Relaxed structures from a DFT study of Ge on Hf's site in HfZrO4 (Pc)

They can include metastable forms and reference structures, such as a clean host or a free molecule. Learned potentials proposed many of the starting structures, and made any amorphous part.

A periodic cell (GeHf23O96Zr24, charge +1, net moment 1 μB), relaxed in HSE06:
144
Lattice="-5.2703 -10.0914 5.0721 -5.2277 5.0457 -10.1443 5.2845 -5.0457 -10.1443" pbc="T T T"
Zr -0.112 -1.191 -17.752
O -1.386 -4.851 -16.463
O -1.38 0.209 -16.473
O -0.687 -2.176 -15.94
Hf -2.419 -6.221 -15.203
Hf 0.207 -3.863 -15.204
Hf -2.411 -1.166 -15.203
O -3.796 -5.228 -13.933
O -1.159 -4.87 -13.933
O -3.789 -0.175 -13.941
O -1.165 0.175 -13.937
O -4.544 -7.906 -13.403
O -1.898 -7.226 -13.407
O -4.507 -2.865 -13.411
O 0.743 -2.87 -13.4
O -1.891 -2.191 -13.419
Zr -2.764 -8.904 -12.682
Zr -0.132 -6.227 -12.66
Zr -2.758 -3.867 -12.663
Zr 2.518 -3.86 -12.663
Zr -0.124 -1.198 -12.666
Zr -2.746 1.183 -12.658
Zr -5.418 -6.235 -12.648
O -4.013 -10.277 -11.419
O -1.401 -9.895 -11.396
O -4.078 -5.214 -11.382
O 1.235 -5.225 -11.391
O -1.406 -4.866 -11.379
O 3.878 -4.872 -11.402
O -4.01 -0.186 -11.397
O -1.38 0.175 -11.402
O -3.388 -7.865 -10.884
O -0.714 -7.246 -10.872
O -3.321 -2.85 -10.862
O 1.942 -2.857 -10.865
O -5.964 -2.23 -10.887
O -0.688 -2.192 -10.86
O -3.329 2.196 -10.874
O -6.068 -7.262 -10.767
Hf -2.423 -11.276 -10.153
Hf -5.046 -8.962 -10.124
Hf 0.184 -8.915 -10.129
Hf -2.426 -6.229 -10.118
Hf 2.825 -6.227 -10.146
Hf 0.201 -3.867 -10.122
Hf -5.035 -3.846 -10.104
Hf -2.428 -1.169 -10.132
Hf -5.058 1.167 -10.137
Ge -7.445 -6.164 -9.893
O -3.805 -10.279 -8.894
O -1.173 -9.93 -8.864
O 1.469 -5.231 -8.865
O -6.358 -4.933 -8.857
O 4.074 -4.858 -8.881
O -3.809 -0.179 -8.869
O -6.435 0.182 -8.865
O -1.182 0.197 -8.88
O -3.761 -5.22 -8.849
O -1.145 -4.874 -8.847
O -1.883 -12.292 -8.359
O -4.518 -7.925 -8.35
O -7.141 -2.2 -8.359
O 0.72 -7.903 -8.338
O -7.158 -7.2 -8.347
O -1.881 -7.232 -8.337
O 3.351 -7.22 -8.344
O -4.53 -2.87 -8.324
O 0.764 -2.861 -8.322
O -1.906 -2.186 -8.347
O -4.542 2.186 -8.348
Zr 2.533 -3.866 -7.67
Zr -0.118 -11.297 -7.599
Zr -2.75 -8.923 -7.609
Zr 2.483 -8.902 -7.599
Zr -0.122 -6.222 -7.565
Zr -7.99 -3.868 -7.619
Zr -2.742 -3.859 -7.584
Zr -5.394 -1.171 -7.588
Zr -0.14 -1.165 -7.62
Zr -2.773 1.188 -7.595
Zr -5.321 -6.258 -7.542
O -4.01 -10.279 -6.357
O -9.271 -5.226 -6.397
O 1.232 -10.265 -6.319
O -1.383 -9.9 -6.308
O -4.018 -5.217 -6.301
O 1.244 -5.055 -6.312
O -6.637 -4.86 -6.328
O -1.408 -4.874 -6.297
O -4.061 -0.173 -6.319
O -1.484 0.152 -6.321
O -0.702 -12.287 -5.817
O -3.345 -7.886 -5.846
O 1.888 -7.848 -5.823
O -5.976 -7.256 -5.812
O -0.697 -7.22 -5.773
O -8.588 -2.858 -5.8
O -3.313 -2.845 -5.795
O 2.118 -2.476 -5.76
O -5.966 -2.184 -5.794
O -0.605 -2.199 -5.794
O -3.357 2.202 -5.801
Hf 0.195 -13.96 -5.092
Hf -2.437 -11.265 -5.075
Hf -5.058 -8.931 -5.074
Hf 0.185 -8.919 -5.052
Hf -7.691 -6.219 -5.074
Hf -5.07 -3.854 -5.057
Hf -2.445 -1.174 -5.051
Hf -2.458 -6.249 -5.038
Hf 0.117 -3.897 -4.991
O -3.81 -10.271 -3.849
O -9.083 -5.213 -3.836
O -3.816 -5.203 -3.789
O -6.446 -4.862 -3.804
O -1.195 -4.877 -3.783
O -3.791 -0.169 -3.798
O -1.128 0.139 -3.798
O -1.183 -9.902 -3.741
O -1.894 -12.283 -3.308
O -4.53 -7.87 -3.336
O -7.185 -7.215 -3.274
O -1.922 -7.231 -3.255
O 0.725 -2.883 -3.259
O -4.544 -2.845 -3.267
O -1.899 -2.21 -3.277
Zr -2.82 -8.932 -2.484
Zr -0.158 -6.258 -2.514
Zr -5.406 -6.23 -2.539
Zr -2.797 -3.862 -2.507
Zr -0.142 -1.217 -2.527
O -4.24 -10.072 -1.42
O -4.059 -5.213 -1.249
O -1.413 -4.872 -1.249
O -1.577 -10.04 -1.139
O -5.998 -7.247 -0.758
O -3.372 -7.846 -0.736
O -3.363 -2.85 -0.72
O -0.728 -2.199 -0.738
Hf -5.092 -8.909 -0.016
Hf -2.464 -6.213 0.006
O -3.644 -10.296 1.081
O -3.835 -5.234 1.28
O -4.539 -7.96 1.822

A periodic cell (GeHf23O96Zr24), relaxed in HSE06:
144
Lattice="-5.2703 -10.0914 5.0721 -5.2277 5.0457 -10.1443 5.2845 -5.0457 -10.1443" pbc="T T T"
Zr -0.119 -1.193 -17.734
O -1.379 -4.848 -16.496
O -1.443 0.149 -16.453
O -0.673 -2.196 -15.924
Hf -2.417 -6.21 -15.225
Hf 0.221 -3.882 -15.221
Hf -2.413 -1.19 -15.161
O -3.789 -5.217 -13.95
O -1.162 -4.87 -13.964
O -3.727 -0.136 -13.928
O -1.123 0.171 -13.921
O -4.524 -7.904 -13.404
O -1.889 -7.235 -13.438
O 0.745 -2.881 -13.413
O -4.492 -2.832 -13.444
O -1.874 -2.186 -13.405
Zr -2.756 -8.899 -12.661
Zr -5.388 -6.227 -12.67
Zr -0.13 -6.224 -12.678
Zr -2.755 -3.87 -12.671
Zr 2.513 -3.873 -12.674
Zr -0.096 -1.199 -12.659
Zr -2.704 1.184 -12.653
O -4.037 -10.272 -11.389
O -1.398 -9.926 -11.396
O -4.021 -5.22 -11.41
O 1.247 -5.24 -11.38
O -1.382 -4.868 -11.427
O 3.87 -4.862 -11.387
O -4 -0.182 -11.403
O -1.376 0.17 -11.378
O -3.338 -7.893 -10.878
O -0.708 -7.253 -10.91
O -5.974 -7.25 -10.876
O -3.312 -2.861 -10.866
O 1.94 -2.852 -10.883
O -5.943 -2.174 -10.901
O -0.691 -2.205 -10.866
O -3.345 2.215 -10.905
Hf -5.067 -3.847 -10.151
Hf -2.429 -11.275 -10.133
Hf -5.059 -8.909 -10.126
Hf 0.192 -8.904 -10.125
Hf -2.425 -6.217 -10.144
Hf 2.826 -6.214 -10.115
Hf 0.206 -3.875 -10.14
Hf -2.421 -1.19 -10.122
Hf -5.043 1.18 -10.148
O -3.786 -10.273 -8.864
O -1.165 -9.939 -8.874
O -3.813 -5.231 -8.881
O -6.434 -4.856 -8.872
O -1.167 -4.867 -8.924
O 4.079 -4.863 -8.853
O -3.792 -0.166 -8.878
O -6.434 0.183 -8.92
O 1.461 -5.234 -8.801
O -1.156 0.168 -8.845
O 0.715 -7.904 -8.35
O -1.892 -7.264 -8.403
O -4.555 -2.845 -8.364
O 0.738 -2.844 -8.372
O -7.173 -2.169 -8.364
O -1.897 -12.289 -8.344
O -4.534 -7.91 -8.346
O -7.163 -7.219 -8.337
O 3.365 -7.235 -8.345
O -1.895 -2.18 -8.32
O -4.518 2.18 -8.341
Zr -0.136 -11.279 -7.592
Zr -2.755 -8.902 -7.602
Zr 2.467 -8.898 -7.625
Zr -5.403 -6.227 -7.597
Zr -0.181 -6.196 -7.557
Zr -2.792 -3.869 -7.61
Zr -8.024 -3.841 -7.592
Zr -5.402 -1.171 -7.619
Zr -0.118 -1.214 -7.579
Zr -2.751 1.164 -7.582
Zr 2.444 -3.839 -7.542
O -1.633 -5.074 -6.511
O -4.026 -10.28 -6.313
O 1.229 -10.251 -6.333
O -1.408 -9.924 -6.328
O -9.299 -5.217 -6.314
O -4.136 -5.209 -6.314
O -6.699 -4.865 -6.318
O -4.031 -0.193 -6.335
O -1.39 0.077 -6.301
O 0.984 -5.008 -6.227
O -0.712 -12.278 -5.776
O -3.36 -7.892 -5.822
O 1.887 -7.827 -5.848
O -5.992 -7.259 -5.804
O -0.74 -7.284 -5.81
O -3.354 -2.862 -5.8
O -8.612 -2.834 -5.804
O -5.984 -2.189 -5.828
O -3.326 2.177 -5.796
O 1.895 -2.846 -5.705
O -0.666 -2.397 -5.739
Hf -2.453 -11.27 -5.056
Hf -5.071 -8.918 -5.058
Hf 0.179 -8.911 -5.074
Hf -7.706 -6.222 -5.057
Hf -2.467 -6.217 -5.091
Hf -5.101 -3.858 -5.064
Hf 0.175 -13.96 -5.049
Hf -2.433 -1.24 -5.038
Ge 0.328 -3.734 -4.934
O -1.025 -4.785 -4.023
O -3.811 -10.255 -3.783
O -1.19 -9.894 -3.797
O -9.07 -5.218 -3.788
O -3.781 -5.19 -3.8
O -6.437 -4.881 -3.793
O -3.805 -0.194 -3.807
O -1.174 0.166 -3.787
O -4.52 -7.884 -3.284
O -7.168 -7.247 -3.271
O -1.896 -7.158 -3.258
O 0.706 -2.871 -3.316
O -4.547 -2.849 -3.276
O -1.942 -12.265 -3.236
O -1.921 -2.158 -3.226
Zr -0.116 -6.171 -2.603
Zr -2.765 -8.873 -2.529
Zr -5.406 -6.228 -2.521
Zr -2.787 -3.832 -2.53
Zr -0.143 -1.177 -2.507
O -1.411 -9.896 -1.256
O -4.044 -5.221 -1.257
O -1.394 -4.85 -1.343
O -4.036 -10.275 -1.246
O -3.353 -7.895 -0.728
O -5.991 -7.275 -0.749
O -3.349 -2.854 -0.723
O -0.726 -2.188 -0.715
Hf -2.451 -11.239 0.022
Hf -5.082 -8.925 0.018
Hf -2.441 -6.21 -0.031
O -3.827 -10.264 1.287
O -3.829 -5.23 1.261
O -4.57 -7.913 1.804

A periodic cell (GeHf23O96Zr24, charge -2), relaxed in HSE06:
144
Lattice="-5.2703 -10.0914 5.0721 -5.2277 5.0457 -10.1443 5.2845 -5.0457 -10.1443" pbc="T T T"
Zr -0.107 -1.147 -17.691
O -1.54 -0.003 -16.606
O -1.371 -4.872 -16.47
O -0.658 -2.213 -15.915
Hf -2.407 -6.235 -15.201
Hf 0.22 -3.876 -15.187
Hf -2.42 -1.169 -15.193
O -3.786 -5.226 -13.952
O -3.862 -0.208 -13.954
O -1.157 -4.898 -13.942
O -1.32 0.114 -13.861
O -4.526 -7.911 -13.407
O -1.873 -7.249 -13.418
O -4.532 -2.876 -13.402
O 0.723 -2.9 -13.37
O -1.874 -2.249 -13.422
Zr -2.772 -8.949 -12.652
Zr -5.379 -6.228 -12.668
Zr -0.122 -6.245 -12.665
Zr -2.749 -3.872 -12.67
Zr 2.497 -3.861 -12.68
Zr -0.13 -1.142 -12.712
Zr -2.746 1.154 -12.698
O -3.785 -10.504 -11.543
O -1.305 -9.858 -11.39
O -4.005 -5.204 -11.408
O 1.253 -5.229 -11.4
O -1.376 -4.859 -11.4
O 3.884 -4.863 -11.421
O -3.998 -0.18 -11.402
O -1.37 0.208 -11.365
O -3.268 -7.861 -10.913
O -3.319 -2.845 -10.858
O -5.936 -2.169 -10.85
O -0.692 -2.182 -10.859
O -0.654 -7.205 -10.835
O -5.913 -7.053 -10.823
O 1.949 -2.866 -10.844
O -3.316 2.189 -10.849
Hf -2.439 -11.248 -10.145
Hf 0.215 -8.916 -10.139
Ge -5.022 -8.645 -10.105
Hf -2.418 -6.218 -10.135
Hf 2.844 -6.22 -10.142
Hf -5.058 -3.869 -10.147
Hf 0.2 -3.863 -10.15
Hf -2.417 -1.167 -10.136
Hf -5.042 1.192 -10.124
O -1.164 -9.92 -8.875
O -3.81 -5.216 -8.88
O 1.443 -5.246 -8.878
O -1.179 -4.852 -8.869
O 4.077 -4.857 -8.906
O -6.446 -4.84 -8.872
O -3.798 -0.173 -8.868
O -6.421 0.17 -8.877
O -1.175 0.18 -8.857
O -3.742 -10.377 -8.777
O 3.366 -7.267 -8.39
O -1.87 -12.304 -8.312
O -4.499 -7.872 -8.282
O 0.722 -7.919 -8.322
O -7.174 -7.206 -8.323
O -1.902 -7.232 -8.341
O -4.542 -2.867 -8.332
O 0.701 -2.87 -8.343
O -7.167 -2.17 -8.331
O -1.919 -2.172 -8.326
O -4.535 2.178 -8.308
Zr -0.143 -11.277 -7.596
Zr -2.788 -8.941 -7.61
Zr 2.499 -8.901 -7.598
Zr -5.413 -6.22 -7.6
Zr -0.152 -6.236 -7.605
Zr -8.025 -3.86 -7.609
Zr -2.775 -3.862 -7.602
Zr 2.475 -3.889 -7.606
Zr -5.394 -1.18 -7.601
Zr -0.138 -1.183 -7.603
Zr -2.773 1.199 -7.577
O -9.279 -5.229 -6.36
O -4.037 -10.273 -6.297
O 1.229 -10.28 -6.328
O -1.4 -9.911 -6.329
O -4.038 -5.228 -6.329
O 1.15 -5.206 -6.33
O -6.661 -4.851 -6.323
O -1.433 -4.87 -6.329
O -4.028 -0.205 -6.326
O -1.39 0.176 -6.331
O -0.703 -12.268 -5.773
O -3.331 -7.917 -5.761
O 1.912 -7.903 -5.802
O -5.955 -7.219 -5.783
O -0.715 -7.238 -5.782
O -8.593 -2.852 -5.807
O -3.338 -2.862 -5.784
O 1.94 -2.865 -5.782
O -5.96 -2.198 -5.798
O -0.71 -2.192 -5.802
O -3.288 2.102 -5.707
Hf 0.187 -13.969 -5.079
Hf -2.444 -11.267 -5.056
Hf -5.078 -8.912 -5.058
Hf 0.188 -8.92 -5.071
Hf -7.704 -6.222 -5.068
Hf -2.455 -6.23 -5.069
Hf -5.079 -3.875 -5.062
Hf 0.166 -3.873 -5.068
Hf -2.445 -1.172 -5.073
O -9.09 -5.196 -3.867
O -3.824 -10.272 -3.79
O -1.196 -9.908 -3.806
O -3.829 -5.233 -3.803
O -6.452 -4.88 -3.799
O -1.216 -4.859 -3.804
O -3.818 -0.21 -3.793
O -1.191 0.168 -3.816
O -7.176 -7.228 -3.266
O -4.546 -2.885 -3.258
O 0.711 -2.872 -3.273
O -1.918 -2.185 -3.274
O -1.929 -12.262 -3.236
O -4.557 -7.911 -3.247
O -1.927 -7.209 -3.249
Zr -2.786 -8.901 -2.531
Zr -5.409 -6.218 -2.521
Zr -0.153 -6.223 -2.532
Zr -2.775 -3.868 -2.533
Zr -0.147 -1.184 -2.544
O -4.042 -10.272 -1.257
O -1.423 -9.838 -1.262
O -4.007 -5.239 -1.258
O -1.395 -4.85 -1.258
O -3.35 -7.896 -0.712
O -5.976 -7.231 -0.733
O -3.34 -2.856 -0.734
O -0.709 -2.189 -0.742
Hf -2.456 -11.256 0
Hf -5.09 -8.908 0.002
Hf -2.445 -6.214 0.004
O -3.842 -10.261 1.26
O -3.822 -5.219 1.268
O -4.557 -7.91 1.802

A periodic cell (GeHf23O96Zr24, charge +1, net moment 1 μB), relaxed in DD-r2SCAN (20.5% exact exchange):
144
Lattice="-5.2573 -10.0683 5.0593 -5.2122 5.0342 -10.1186 5.2723 -5.0342 -10.1186" pbc="T T T"
Zr -0.104 -1.185 -17.709
O -1.369 -4.836 -16.423
O -1.373 0.228 -16.433
O -0.678 -2.162 -15.89
Hf -2.409 -6.204 -15.166
Hf 0.21 -3.854 -15.168
Hf -2.402 -1.16 -15.168
O -3.788 -5.224 -13.9
O -1.159 -4.851 -13.903
O -3.781 -0.181 -13.912
O -1.166 0.185 -13.91
O -4.539 -7.901 -13.356
O -1.896 -7.199 -13.365
O -4.498 -2.869 -13.369
O 0.739 -2.874 -13.358
O -1.889 -2.173 -13.379
Zr -2.751 -8.886 -12.65
Zr -5.402 -6.229 -12.6
Zr -0.125 -6.211 -12.633
Zr -2.746 -3.859 -12.634
Zr 2.518 -3.854 -12.634
Zr -0.117 -1.191 -12.641
Zr -2.734 1.176 -12.625
O -3.996 -10.25 -11.39
O -1.385 -9.871 -11.368
O -4.051 -5.2 -11.354
O 1.246 -5.218 -11.368
O -1.388 -4.851 -11.353
O 3.883 -4.859 -11.379
O -3.987 -0.191 -11.37
O -1.363 0.177 -11.376
O -5.943 -2.223 -10.851
O -3.362 -7.85 -10.846
O -0.701 -7.225 -10.835
O 1.947 -2.86 -10.821
O -3.305 -2.846 -10.823
O -0.679 -2.182 -10.823
O -3.311 2.185 -10.832
O -6.032 -7.217 -10.709
Hf -2.417 -11.246 -10.128
Hf -5.035 -8.923 -10.102
Hf 0.187 -8.898 -10.106
Hf -2.414 -6.211 -10.096
Hf 2.823 -6.215 -10.129
Hf 0.2 -3.862 -10.105
Hf -5.017 -3.839 -10.08
Hf -2.419 -1.164 -10.11
Hf -5.043 1.163 -10.114
Ge -7.402 -6.149 -9.866
O -3.8 -10.26 -8.875
O 1.455 -5.233 -8.854
O 4.058 -4.843 -8.869
O -3.804 -0.186 -8.851
O -1.185 0.205 -8.864
O -1.173 -9.902 -8.845
O -3.755 -5.217 -8.83
O -6.342 -4.917 -8.835
O -1.147 -4.855 -8.83
O -6.422 0.188 -8.848
O -1.884 -12.252 -8.327
O -4.51 -7.92 -8.313
O 0.713 -7.899 -8.309
O -7.145 -7.181 -8.326
O -1.88 -7.206 -8.308
O 3.336 -7.191 -8.314
O -4.523 -2.875 -8.295
O 0.752 -2.868 -8.295
O -7.126 -2.186 -8.332
O -1.909 -2.169 -8.318
O -4.537 2.172 -8.318
Zr 2.521 -3.87 -7.669
Zr -0.114 -11.273 -7.581
Zr -2.737 -8.907 -7.591
Zr 2.48 -8.883 -7.582
Zr -7.963 -3.863 -7.603
Zr -2.731 -3.852 -7.568
Zr -5.376 -1.167 -7.571
Zr -0.139 -1.159 -7.61
Zr -2.762 1.186 -7.579
Zr -5.3 -6.243 -7.524
Zr -0.12 -6.211 -7.549
O -9.232 -5.221 -6.381
O -3.987 -10.263 -6.341
O 1.24 -10.247 -6.304
O -1.369 -9.877 -6.291
O -3.995 -5.209 -6.286
O 1.25 -5.05 -6.3
O -1.393 -4.86 -6.283
O -6.608 -4.847 -6.313
O -4.039 -0.175 -6.304
O -1.467 0.156 -6.309
O -0.694 -12.257 -5.789
O -3.33 -7.873 -5.819
O 1.889 -7.835 -5.798
O -5.955 -7.236 -5.787
O -8.559 -2.857 -5.774
O -3.298 -2.842 -5.77
O -5.944 -2.176 -5.769
O -0.601 -2.189 -5.771
O -3.344 2.195 -5.777
O -0.689 -7.203 -5.747
O 2.042 -2.474 -5.712
Hf 0.198 -13.932 -5.082
Hf -2.426 -11.24 -5.06
Hf -5.041 -8.913 -5.066
Hf -7.668 -6.202 -5.062
Hf 0.187 -8.906 -5.037
Hf -2.448 -6.233 -5.027
Hf 0.12 -3.887 -4.984
Hf -5.054 -3.848 -5.046
Hf -2.437 -1.167 -5.043
O -3.807 -10.256 -3.843
O -9.064 -5.209 -3.83
O -3.81 -5.2 -3.785
O -1.197 -4.859 -3.778
O -6.433 -4.844 -3.798
O -3.786 -0.175 -3.795
O -1.13 0.146 -3.796
O -1.184 -9.878 -3.73
O -1.902 -12.247 -3.28
O -4.524 -7.866 -3.319
O -7.172 -7.187 -3.257
O -4.536 -2.85 -3.252
O -1.9 -2.192 -3.262
O -1.921 -7.206 -3.24
O 0.712 -2.893 -3.233
Zr -2.808 -8.915 -2.481
Zr -5.389 -6.217 -2.532
Zr -0.155 -6.241 -2.512
Zr -2.784 -3.855 -2.506
Zr -0.133 -1.211 -2.527
O -4.215 -10.07 -1.412
O -4.037 -5.206 -1.247
O -1.399 -4.858 -1.248
O -1.571 -10.014 -1.131
O -3.36 -7.834 -0.726
O -5.977 -7.23 -0.744
O -3.347 -2.852 -0.708
O -0.719 -2.19 -0.728
Hf -5.074 -8.895 -0.021
Hf -2.457 -6.198 0.003
O -3.631 -10.286 1.073
O -3.83 -5.232 1.273
O -4.534 -7.958 1.826

A periodic cell (GeHf23O96Zr24), relaxed in DD-r2SCAN (20.5% exact exchange):
144
Lattice="-5.2573 -10.0683 5.0593 -5.2122 5.0342 -10.1186 5.2723 -5.0342 -10.1186" pbc="T T T"
Zr -0.113 -1.189 -17.686
O -1.362 -4.832 -16.449
O -1.427 0.153 -16.406
O -0.665 -2.186 -15.867
Hf -2.406 -6.194 -15.182
Hf 0.224 -3.875 -15.179
Hf -2.406 -1.182 -15.121
O -3.782 -5.212 -13.914
O -1.162 -4.85 -13.927
O -3.722 -0.134 -13.894
O -1.125 0.179 -13.885
O -4.515 -7.897 -13.356
O -1.887 -7.207 -13.391
O 0.739 -2.886 -13.365
O -4.483 -2.835 -13.397
O -1.875 -2.168 -13.359
Zr -2.743 -8.88 -12.626
Zr -5.368 -6.211 -12.635
Zr -0.123 -6.209 -12.643
Zr -2.741 -3.861 -12.636
Zr 2.511 -3.866 -12.639
Zr -0.091 -1.194 -12.625
Zr -2.692 1.182 -12.618
O -4.014 -10.252 -11.356
O -1.381 -9.899 -11.363
O -3.998 -5.211 -11.376
O -1.366 -4.853 -11.393
O 3.872 -4.848 -11.354
O -3.977 -0.185 -11.37
O 1.256 -5.231 -11.347
O -1.36 0.173 -11.346
O -0.698 -7.233 -10.868
O -5.921 -2.166 -10.857
O -3.33 2.207 -10.861
O -3.322 -7.878 -10.835
O -5.953 -7.231 -10.834
O -3.297 -2.857 -10.822
O 1.941 -2.849 -10.84
O -0.683 -2.197 -10.824
Hf -2.419 -11.247 -10.104
Hf -5.042 -8.891 -10.097
Hf 0.196 -8.886 -10.099
Hf -2.414 -6.201 -10.114
Hf 2.822 -6.199 -10.087
Hf 0.209 -3.869 -10.111
Hf -5.05 -3.841 -10.12
Hf -2.411 -1.184 -10.094
Hf -5.027 1.175 -10.118
O -1.166 -9.909 -8.851
O -3.805 -5.226 -8.856
O -1.167 -4.848 -8.897
O -3.786 -0.173 -8.854
O -6.421 0.19 -8.895
O -3.78 -10.257 -8.841
O 1.454 -5.229 -8.777
O -6.42 -4.837 -8.848
O 4.063 -4.843 -8.827
O -1.157 0.176 -8.822
O -1.89 -7.238 -8.369
O -1.896 -12.25 -8.31
O -4.526 -7.902 -8.312
O 0.71 -7.896 -8.318
O -7.149 -7.19 -8.302
O 3.353 -7.208 -8.311
O -4.546 -2.849 -8.328
O 0.733 -2.847 -8.34
O -7.157 -2.153 -8.329
O -1.894 -2.164 -8.286
O -4.51 2.164 -8.305
Zr -0.131 -11.251 -7.571
Zr -2.743 -8.883 -7.58
Zr 2.466 -8.88 -7.604
Zr -5.383 -6.211 -7.575
Zr -2.778 -3.861 -7.587
Zr -7.998 -3.834 -7.569
Zr -5.383 -1.166 -7.596
Zr -0.113 -1.21 -7.558
Zr -2.739 1.16 -7.559
Zr -0.175 -6.181 -7.532
Zr 2.441 -3.832 -7.518
O -1.618 -5.058 -6.485
O -4.005 -10.259 -6.294
O 1.238 -10.231 -6.313
O -1.393 -9.898 -6.308
O -9.262 -5.207 -6.294
O -4.114 -5.199 -6.293
O -6.67 -4.85 -6.298
O -4.008 -0.197 -6.313
O -1.374 0.08 -6.28
O 0.99 -5 -6.202
O -3.345 -7.877 -5.793
O 1.886 -7.811 -5.822
O -0.733 -7.264 -5.778
O -5.971 -7.239 -5.774
O -3.339 -2.859 -5.769
O -8.583 -2.83 -5.773
O -5.962 -2.18 -5.797
O -3.312 2.168 -5.765
O -0.704 -12.245 -5.745
O 1.893 -2.846 -5.668
O -0.657 -2.396 -5.711
Hf 0.181 -8.894 -5.058
Hf -2.458 -6.2 -5.074
Hf 0.177 -13.93 -5.032
Hf -2.444 -11.243 -5.04
Hf -5.055 -8.9 -5.043
Hf -7.683 -6.205 -5.041
Hf -5.084 -3.851 -5.048
Hf -2.423 -1.235 -5.023
Ge 0.333 -3.728 -4.912
O -1.026 -4.764 -4.008
O -3.806 -10.238 -3.773
O -1.192 -9.864 -3.786
O -9.052 -5.213 -3.777
O -3.777 -5.186 -3.789
O -6.425 -4.861 -3.782
O -3.799 -0.202 -3.797
O -1.175 0.172 -3.776
O -4.513 -7.877 -3.263
O -4.539 -2.854 -3.253
O 0.699 -2.873 -3.295
O -1.942 -12.225 -3.213
O -7.154 -7.218 -3.25
O -1.897 -7.13 -3.236
O -1.919 -2.143 -3.207
Zr -0.112 -6.157 -2.591
Zr -2.754 -8.854 -2.519
Zr -5.387 -6.212 -2.513
Zr -2.771 -3.827 -2.525
Zr -0.138 -1.173 -2.496
O -4.021 -5.213 -1.251
O -1.379 -4.834 -1.333
O -4.014 -10.256 -1.239
O -1.397 -9.87 -1.249
O -3.339 -7.882 -0.71
O -5.97 -7.255 -0.732
O -3.333 -2.852 -0.707
O -0.719 -2.179 -0.697
Hf -2.443 -11.212 0.026
Hf -5.067 -8.907 0.021
Hf -2.434 -6.194 -0.027
O -3.822 -10.248 1.284
O -3.825 -5.226 1.259
O -4.564 -7.906 1.813
